Relaxed structures from a DFT study of these cases:
- perovskite SrTiO3 with 1 La for Sr and 1 Al for Ti in 4 formula units; lowest arrangement found, stress-free
- perovskite LaAlO3; stress-free

They can include metastable forms, forms that only their symmetry keeps from distorting, and reference structures, such as a clean host or a free molecule. Many lattices were held, and may come from another functional. Learned potentials proposed many of the starting structures, and made any amorphous part.

A crystal, started in the perovskite structure (1 Al, 1 La, 12 O, 3 Sr and 3 Ti atoms), relaxed in PBEsol with the lattice free:
20
Lattice="3.8431 3.8461 0.0038 3.8473 -3.8504 -0.0045 0.0007 -0.0083 -7.7722" pbc="T T T"
O 5.699 -1.95 -7.754
O 1.981 -1.925 -7.767
Ti 1.917 -1.911 -5.845
Ti 5.772 -1.914 -5.826
O 1.626 -0.009 -5.8
O 6.059 -0.025 -5.823
O 3.835 1.571 -5.825
O 3.847 -1.604 -5.688
O 1.998 1.912 -3.878
O 5.679 1.882 -3.867
Sr 3.845 -3.838 -3.819
La 3.847 0.03 -3.784
O 3.828 -1.988 -2.024
O 2.035 -0.021 -1.99
O 5.65 0.014 -1.965
Al 1.921 -1.923 -1.934
Ti 5.767 -1.924 -1.917
O 3.855 1.993 -1.889
Sr 3.845 -3.847 -0.072
Sr 3.842 -0.006 -0.044

A crystal, started in the perovskite structure (AlLaSr3Ti3O12), relaxed in r2SCAN+rVV10 with the lattice free:
{"group": "P2", "cell": {"a": 5.444, "b": 7.782, "c": 5.452, "beta": 90.01}, "sites": [["Al", "1a", 0, 0.2483, 0], ["La", "1c", 0.5, 0.4869, 0], ["O", "1a", 0, 0.4972, 0], ["O", "1a", 0, 0.9996, 0], ["O", "1d", 0.5, 0.4991, 0.5], ["O", "1d", 0.5, 0.9975, 0.5], ["O", "2e", 0.2156, 0.7475, 0.286], ["O", "2e", 0.241, 0.2515, 0.7456], ["O", "2e", 0.2599, 0.2537, 0.2346], ["O", "2e", 0.2912, 0.7417, 0.7898], ["Sr", "1b", 0, 0.0088, 0.5], ["Sr", "1b", 0, 0.4907, 0.5], ["Sr", "1c", 0.5, 0.0055, 0], ["Ti", "1a", 0, 0.7521, 0], ["Ti", "1d", 0.5, 0.2462, 0.5], ["Ti", "1d", 0.5, 0.7496, 0.5]]}

A crystal, started in the perovskite structure (AlLaSr3Ti3O12), relaxed in LDA with the lattice free:
{"group": "P2", "cell": {"a": 5.383, "b": 7.716, "c": 5.391, "beta": 90.01}, "sites": [["Al", "1c", 0.5, 0.7517, 0], ["La", "1a", 0, 0.5131, 0], ["O", "1b", 0, 0.0027, 0.5], ["O", "1b", 0, 0.5008, 0.5], ["O", "1c", 0.5, 0.0006, 0], ["O", "1c", 0.5, 0.5022, 0], ["O", "2e", 0.2029, 0.2589, 0.7958], ["O", "2e", 0.2366, 0.7459, 0.2313], ["O", "2e", 0.2622, 0.7485, 0.7421], ["O", "2e", 0.2901, 0.2521, 0.2917], ["Sr", "1a", 0, 0.9943, 0], ["Sr", "1d", 0.5, 0.5097, 0.5], ["Sr", "1d", 0.5, 0.9909, 0.5], ["Ti", "1b", 0, 0.2506, 0.5], ["Ti", "1b", 0, 0.7538, 0.5], ["Ti", "1c", 0.5, 0.2482, 0]]}
